Relaxed point defects in In4GeS4 (Pa-3)

Each is one defect in a periodic cell, named by the atoms that it adds and removes. Nearby atoms may have rearranged, and its site needn't be the most stable one. Unless it was free, the lattice is the bulk crystal's, which may come from another functional.

As in place of one Ge atom (AsGe7In32S32, charge +3), loosely relaxed in r2SCAN:
72
Lattice="12.3044 0 0 0 12.3044 0 0 0 12.3044" pbc="T T T"
In 6.728 8.942 0.356
In 11.695 2.776 0.459
In 9.555 11.16 0.518
In 8.958 5.721 0.566
S 7.143 11.354 0.917
S 11.347 5.154 0.993
S 9.158 8.276 0.978
As 1.496 1.379 1.17
Ge 4.794 7.42 1.218
S 9.699 1.545 1.555
S 0.869 9.372 2.045
S 5.308 3.075 2.087
In 3.345 8.977 2.737
In 0.639 11.761 2.689
S 10.339 12.254 2.733
In 2.915 2.879 2.815
In 5.656 5.494 2.77
S 2.118 5.257 3.012
S 8.231 5.372 3.045
S 4.07 11.423 2.998
In 6.607 11.589 3.342
In 11.922 5.44 3.427
In 9.042 8.058 3.499
In 8.946 2.984 3.85
S 11.442 3.081 4.14
S 6.864 9.147 4.056
Ge 7.352 1.234 4.98
Ge 11.058 7.374 4.984
S 0.894 11.489 5.127
S 3.005 2.118 5.201
S 5.206 5.238 5.2
S 3.018 8.306 5.173
In 2.779 5.785 5.429
In 3.374 11.891 5.394
In 0.657 9.057 5.673
In 5.382 2.812 5.759
In 6.827 9.5 6.587
In 11.656 3.359 6.659
In 8.928 0.39 6.924
In 9.535 6.505 6.951
S 9.238 10.169 6.986
S 11.362 0.92 7.11
S 9.21 3.99 7.054
S 7.105 7.064 7.064
Ge 1.281 4.944 7.421
Ge 4.88 11.074 7.389
S 0.897 9.299 8.201
S 5.233 3.116 8.265
In 5.737 0.722 8.926
In 2.787 3.436 8.918
In 0.421 6.913 8.919
In 3.362 9.545 8.855
S 2.076 0.978 9.179
S 4.028 7.094 9.161
S 8.246 0.873 9.302
S 10.205 7.012 9.309
In 9.538 9.458 9.403
In 11.865 0.734 9.525
In 8.834 3.329 9.498
In 6.537 6.89 9.475
S 7.1 9.259 10.166
S 11.283 3.048 10.316
Ge 11.168 10.898 10.833
Ge 7.356 4.892 10.976
S 3.154 10.21 11.344
In 2.902 0.396 11.442
S 5.287 0.94 11.387
S 3.022 4.047 11.382
S 0.906 7.044 11.368
In 3.335 6.559 11.535
In 0.791 9.47 11.815
In 5.398 3.39 11.859

As in place of one Ge atom (AsGe7In32S32, charge +2, atomic moments summing to 0.6 μB), loosely relaxed in r2SCAN:
72
Lattice="12.3044 0 0 0 12.3044 0 0 0 12.3044" pbc="T T T"
In 11.492 2.782 0.391
In 6.893 8.966 0.387
In 8.984 5.793 0.543
In 9.501 11.854 0.65
S 9.085 2.072 0.7
S 11.387 5.21 0.976
S 9.271 8.29 0.952
S 7.072 11.377 0.961
As 1.229 1.225 1.233
Ge 4.889 7.473 1.193
S 5.503 3.116 2.044
S 0.891 9.176 2.062
In 3.353 8.965 2.687
In 5.762 5.583 2.777
In 0.381 11.512 2.764
In 3.083 2.351 2.867
In 8.056 2.669 2.897
S 8.343 5.196 2.997
S 4.005 11.413 3.055
S 10.177 11.48 3.067
In 11.113 5.591 3.407
In 9.48 9.046 3.401
In 6.521 11.523 3.395
S 1.565 4.551 3.486
S 12.247 3.404 4.115
S 7.025 9.157 4.051
Ge 7.373 1.191 4.922
Ge 10.927 7.603 5.018
S 5.145 5.146 5.142
S 3.068 8.149 5.101
S 0.935 11.354 5.184
S 3.071 1.994 5.396
In 3.377 11.796 5.502
In 2.75 5.677 5.556
In 0.763 8.929 5.724
In 5.436 2.74 5.816
In 6.91 9.516 6.575
In 9.035 0.463 6.82
In 11.784 3.472 6.782
In 9.477 6.615 6.943
S 11.455 1.012 7.021
S 9.335 4.085 6.959
S 9.29 10.243 7.044
S 7.043 7.07 7.052
Ge 4.943 11.016 7.437
Ge 1.37 4.991 7.63
S 0.963 9.311 8.236
S 5.285 3.125 8.314
In 5.773 0.708 8.936
In 3.416 9.536 8.942
In 2.848 3.397 9.03
In 0.407 6.973 9
S 2.121 0.96 9.201
S 8.302 0.97 9.186
S 4.049 7.081 9.188
S 10.199 7.115 9.305
In 8.967 3.421 9.427
In 11.894 0.753 9.485
In 6.559 6.931 9.486
In 9.542 9.584 9.507
S 11.411 3.149 10.18
S 7.088 9.305 10.183
Ge 7.447 4.935 10.918
Ge 11.07 11.075 11.002
S 5.237 0.942 11.377
S 0.934 7.094 11.417
S 3.119 10.203 11.404
In 2.812 0.396 11.537
S 3.108 4.045 11.479
In 3.37 6.573 11.555
In 5.53 3.384 11.781
In 0.715 9.538 11.854

As in place of one Ge atom (AsGe15In64S64, charge +1), relaxed in r2SCAN:
144
Lattice="12.3044 12.3044 0 12.3044 0 -12.3044 0 12.3044 -12.3044" pbc="T T T"
As 13.559 13.56 -23.352
In 12.734 11.526 -21.798
In 15.097 15.1 -21.814
In 18.017 17.724 -21.835
S 10.241 11.381 -21.508
S 20.527 17.506 -21.494
In 21.856 21.213 -21.205
S 11.37 15.327 -20.54
S 19.41 21.5 -20.536
Ge 23.368 19.705 -19.697
S 13.259 11.387 -19.391
S 15.323 14.37 -19.414
S 17.51 17.511 -19.406
S 15.42 20.529 -19.409
In 15.712 11.846 -19.196
In 15.08 18.019 -19.191
In 13.045 8.932 -18.891
In 17.721 15.081 -18.896
In 11.567 15.673 -18.008
In 19.198 21.833 -18.012
In 8.92 12.738 -17.7
In 21.831 18.902 -17.715
S 9.271 10.22 -17.505
S 11.354 13.243 -17.507
S 21.499 16.378 -17.502
S 19.396 19.397 -17.514
Ge 17.227 11.057 -17.198
Ge 13.548 17.209 -17.212
Ge 17.215 23.37 -17.208
S 13.253 9.286 -16.38
S 17.505 15.423 -16.385
In 12.737 6.906 -15.688
In 15.703 9.552 -15.696
In 5.718 13.049 -15.677
In 18.021 13.05 -15.674
In 15.056 15.703 -15.696
In 12.744 19.194 -15.683
In 15.709 21.856 -15.7
S 14.391 13.252 -15.426
S 16.377 19.411 -15.411
S 10.22 7.104 -15.338
S 8.229 13.254 -15.32
S 20.545 13.257 -15.336
S 10.224 19.393 -15.333
In 9.558 9.557 -15.052
In 11.872 13.05 -15.073
In 8.913 15.705 -15.055
In 21.213 15.709 -15.057
In 18.901 19.198 -15.079
S 11.382 3.102 -14.368
S 7.105 9.271 -14.39
S 19.393 9.275 -14.387
S 11.363 15.432 -14.387
Ge 7.408 17.227 -13.551
Ge 11.065 11.069 -13.544
Ge 19.703 17.213 -13.543
S 13.24 7.103 -13.254
S 15.323 4.07 -13.239
S 3.099 10.241 -13.227
S 15.427 10.22 -13.246
S 5.213 13.258 -13.221
S 17.515 13.251 -13.243
S 15.338 16.377 -13.247
S 13.252 19.394 -13.245
In 2.807 12.736 -13.083
In 15.67 6.601 -13.041
In 15.079 12.742 -13.044
In 15.689 18.888 -13.035
In 5.412 15.711 -12.763
In 13.019 21.818 -12.772
In 13.046 9.538 -12.737
In 17.717 15.683 -12.734
In 11.527 2.811 -11.874
In 6.91 8.922 -11.872
In 19.195 8.927 -11.866
In 11.566 15.083 -11.865
In 8.931 5.718 -11.563
In 21.818 11.839 -11.589
In 9.539 11.874 -11.56
In 8.935 18.022 -11.561
S 9.289 8.228 -11.355
S 7.104 11.357 -11.369
S 19.393 11.366 -11.357
S 9.185 14.392 -11.358
S 11.365 17.519 -11.357
S 9.273 20.546 -11.352
S 11.387 5.217 -11.35
S 21.518 14.364 -11.336
Ge 4.926 7.394 -11.062
Ge 17.208 7.4 -11.063
Ge 13.55 13.549 -11.057
S 13.25 9.184 -10.219
S 5.193 15.326 -10.239
S 17.515 15.338 -10.215
S 13.27 21.517 -10.247
In 15.701 8.914 -9.554
In 5.721 5.41 -9.524
In 3.425 8.907 -9.549
In 12.742 11.565 -9.526
In 15.059 15.062 -9.548
S 14.367 5.196 -9.284
S 4.07 11.369 -9.284
S 16.373 11.362 -9.271
S 14.391 17.518 -9.273
S 8.246 5.205 -9.184
S 10.221 11.363 -9.177
In 8.907 2.758 -8.877
In 11.843 5.416 -8.897
In 9.552 8.913 -8.904
In 6.601 11.566 -8.938
In 18.886 11.572 -8.92
In 8.912 15.056 -8.907
In 11.873 17.721 -8.926
S 7.094 9.186 -8.241
S 11.36 15.342 -8.236
Ge 7.39 1.244 -7.381
Ge 11.055 7.411 -7.378
Ge 7.396 13.548 -7.401
S 5.214 5.216 -7.092
S 3.12 8.246 -7.102
S 13.253 11.366 -7.089
S 15.337 14.394 -7.092
In 2.782 5.721 -6.897
In 15.685 11.875 -6.891
In 5.408 2.783 -6.584
In 13.048 8.935 -6.586
In 6.895 9.525 -5.722
In 11.571 15.69 -5.724
In 9.524 6.582 -5.407
In 8.923 12.743 -5.414
S 9.186 4.064 -5.208
S 7.093 7.094 -5.208
S 9.274 10.222 -5.216
S 11.362 13.253 -5.22
Ge 1.243 4.924 -4.916
S 5.204 3.124 -4.058
S 13.257 9.271 -4.061
In 2.756 3.428 -3.398
S 4.062 7.095 -3.117
S 14.36 13.274 -3.092
In 6.581 6.895 -2.777
In 9.531 9.531 -2.774
In 11.835 13.021 -2.794
Ge 11.038 11.041 -1.267
